Relaxed point defects in ZrSSe (F-43m)

Each is one defect in a periodic cell, named by the atoms that it adds and removes. Nearby atoms may have rearranged, and its site needn't be the most stable one. Unless it was free, the lattice is the bulk crystal's, which may come from another functional.

One interstitial Ag atom (AgS16Se16Zr16), relaxed in r2SCAN+rVV10 with the lattice free:
49
Lattice="0 0 -10.6186 10.6186 0 0 0 -10.6186 0" pbc="T T T"
S 4.026 -9.347 -9.349
Zr 6.604 -9.308 -9.31
Se 9.291 -9.318 -9.32
S 1.24 -6.591 -9.349
Se 6.594 -6.621 -9.32
Zr 9.281 -6.631 -9.31
S 9.32 -4.053 -9.349
Zr 1.26 -4.033 -9.262
Se 3.965 -3.992 -9.341
Se 1.301 -1.328 -9.341
Zr 4.006 -1.287 -9.262
S 6.564 -1.267 -9.349
Zr 4.006 -4.033 -6.68
Zr 1.26 -1.287 -6.68
S 1.24 -9.347 -6.593
Se 6.594 -9.318 -6.623
Zr 9.281 -9.308 -6.632
S 4.026 -6.591 -6.593
Zr 6.604 -6.631 -6.632
Se 9.291 -6.621 -6.623
S 6.564 -4.053 -6.593
Se 1.301 -3.992 -6.601
Se 3.965 -1.328 -6.601
S 9.32 -1.267 -6.593
S 9.32 -9.347 -4.055
S 6.564 -6.591 -4.055
S 4.063 -4.09 -4.091
S 1.203 -1.23 -4.091
Zr 1.26 -9.26 -4.035
Se 3.965 -9.339 -3.994
Zr 4.006 -6.678 -4.035
Se 1.301 -6.599 -3.994
Zr 6.651 -4.033 -4.035
Se 9.312 -3.992 -3.994
Se 6.573 -1.328 -3.994
Zr 9.234 -1.287 -4.035
Ag 2.633 -2.66 -2.662
Se 1.301 -9.339 -1.33
Zr 4.006 -9.26 -1.289
S 6.564 -9.347 -1.269
Zr 1.26 -6.678 -1.289
Se 3.965 -6.599 -1.33
S 9.32 -6.591 -1.269
Se 6.573 -3.992 -1.33
Zr 9.234 -4.033 -1.289
Zr 6.651 -1.287 -1.289
Se 9.312 -1.328 -1.33
S 1.203 -4.09 -1.232
S 4.063 -1.23 -1.232
